Relaxed surfaces of LaMn2Si2 (I4/mmm)

Miller indices refer to the conventional cell with roughly a = 4.2 Å, c = 10.8 Å. A slab's termination, or an adsorbate's site, needn't be the most stable one. Unless it was free, the lattice is the bulk crystal's, which may come from another functional.

A (001) slab (2 La, 4 Mn and 4 Si atoms), relaxed in r2SCAN with the first 5 atoms held:
10
Lattice="4.1971 0 0 0 4.1971 0 0 0 24.8916" pbc="T T F"
Mn 2.099 0 10.445
Mn 0 2.099 10.445
Si 0 0 11.822
La 2.099 2.099 13.069
Si 0 0 14.316
La 0 0 7.993
Si 2.099 2.099 8.971
Mn 2.099 0 15.625
Mn 0 2.099 15.624
Si 2.099 2.099 16.741

A (001) slab (4 La, 8 Mn and 8 Si atoms), relaxed in r2SCAN:
20
Lattice="5.9356 0 0 0 5.9356 0 0 0 26.1387" pbc="T T F"
La 0 0 8.042
Si 2.968 0 9.054
Si 0 2.968 9.054
Mn 1.508 1.508 10.444
Mn 4.427 1.508 10.445
Mn 1.508 4.427 10.445
Mn 4.427 4.427 10.444
Si 0 0 11.827
Si 2.968 2.968 11.87
La 2.968 0 13.069
La 0 2.968 13.069
Si 0 0 14.269
Si 2.968 2.968 14.312
Mn 1.46 1.46 15.694
Mn 4.476 1.459 15.694
Mn 1.459 4.476 15.694
Mn 4.476 4.476 15.694
Si 2.968 0 17.085
Si 0 2.968 17.085
La 2.968 2.968 18.097

A (103) slab (4 La, 8 Mn and 8 Si atoms), relaxed in r2SCAN:
20
Lattice="4.1971 0 0 -2.0986 8.197 0 0 0 25.0474" pbc="T T F"
Mn 2.099 1.525 8.003
Si 0 7.277 8.156
La 2.099 4.998 8.509
Si 0 2.636 8.791
Mn 0 0.086 9.113
Mn 0 6.662 10.562
Si 0 4.163 10.749
La 2.099 1.745 11.169
Si 2.099 7.542 11.572
Mn 2.099 5.033 11.859
Mn 0 3.44 13.188
Si 0 0.931 13.476
La 0 6.729 13.878
Si 2.099 4.31 14.298
Mn 2.099 1.811 14.486
Mn 0 0.19 15.934
Si 2.099 5.838 16.256
La 0 3.476 16.538
Si 2.099 1.196 16.892
Mn 0 6.948 17.044

A (104) slab (10 La, 20 Mn and 20 Si atoms, net moment 0.3 μB), relaxed in r2SCAN with the first 15 atoms held:
50
Lattice="4.1971 0 0 0 19.8009 0 0 0 26.8774" pbc="T T F"
Mn 2.099 7.734 12.326
La 0 12.684 12.326
Si 2.099 15.124 12.271
Mn 2.099 17.634 12.326
Si 2.099 10.243 12.381
La 2.099 1.004 13.439
Si 0 3.445 13.383
Mn 0 5.954 13.439
Mn 0 15.855 13.439
Si 0 18.364 13.494
Si 2.099 11.566 14.496
Mn 2.099 4.175 14.551
Si 2.099 6.685 14.607
La 0 9.125 14.551
Mn 2.099 14.075 14.551
Si 2.099 2.299 7.842
La 0 0.126 8.029
Mn 2.099 4.758 8.046
Mn 0 3.203 8.931
Si 0 5.756 8.974
La 2.099 8.14 9.01
Si 0 10.449 8.957
Mn 0 12.894 9.165
Mn 2.099 11.31 10.048
Si 2.099 18.644 9.972
Si 2.099 13.883 10.094
Mn 2.099 1.382 10.185
La 0 16.216 10.155
Si 0 7.013 11.122
La 2.099 4.559 11.223
Mn 0 19.405 11.219
Si 0 2.136 11.27
Mn 0 9.516 11.258
Mn 0 12.285 15.611
Si 0 19.677 15.616
Mn 0 2.394 15.693
Si 0 14.791 15.746
La 2.099 17.249 15.677
Mn 2.099 0.714 16.748
Si 2.099 3.187 16.79
La 0 5.52 16.764
Si 2.099 7.905 16.774
Mn 2.099 10.47 16.815
Mn 0 8.887 17.716
Mn 0 18.55 17.849
Si 0 11.326 17.898
La 2.099 13.623 17.866
Si 0 15.992 17.902
Si 2.099 19.267 18.785
Mn 2.099 16.885 18.859

A (105) slab (12 La, 24 Mn and 24 Si atoms), relaxed in r2SCAN:
60
Lattice="4.1971 0 0 0 23.4652 0 0 0 26.9071" pbc="T T F"
La 0 0.116 8.023
Si 2.099 2.29 8.044
Si 0 14.283 8.225
Mn 2.099 4.722 8.439
Mn 0 16.66 8.426
Mn 0 3.088 9.207
Mn 2.099 14.893 9.228
Si 0 5.627 9.457
Si 2.099 17.442 9.463
La 2.099 8.01 9.71
La 0 19.746 9.767
Si 2.099 22.151 9.84
Si 0 10.312 9.934
Mn 0 12.794 10.109
Mn 2.099 1.171 10.295
Mn 2.099 11.025 11.053
Mn 0 22.767 11.18
Si 2.099 13.533 11.328
Si 0 1.812 11.445
La 0 15.966 11.53
La 2.099 4.225 11.585
Si 0 6.666 11.707
Si 2.099 18.425 11.738
Mn 0 9.12 12.089
Mn 2.099 20.933 12.078
Mn 2.099 7.258 12.981
Mn 0 19.01 13.005
Si 2.099 9.748 13.259
La 0 12.174 13.361
Si 0 21.502 13.356
La 2.099 0.503 13.546
Si 0 2.929 13.647
Si 2.099 14.641 13.551
Mn 0 5.419 13.925
Mn 2.099 17.132 13.902
Mn 2.099 3.557 14.818
Mn 0 15.21 14.828
Si 2.099 6.011 15.2
Si 0 17.717 15.169
La 0 8.452 15.322
La 2.099 20.176 15.377
Si 2.099 10.865 15.462
Si 0 22.609 15.579
Mn 2.099 13.375 15.727
Mn 0 1.652 15.854
Mn 0 11.506 16.612
Mn 2.099 23.348 16.798
Si 2.099 2.365 16.973
Si 0 13.991 17.067
La 2.099 16.396 17.14
La 0 4.667 17.197
Si 2.099 7.05 17.449
Si 0 18.7 17.444
Mn 2.099 9.589 17.699
Mn 0 21.25 17.678
Mn 0 7.956 18.467
Mn 2.099 19.483 18.481
Si 2.099 21.859 18.682
Si 0 10.387 18.863
La 2.099 12.561 18.884
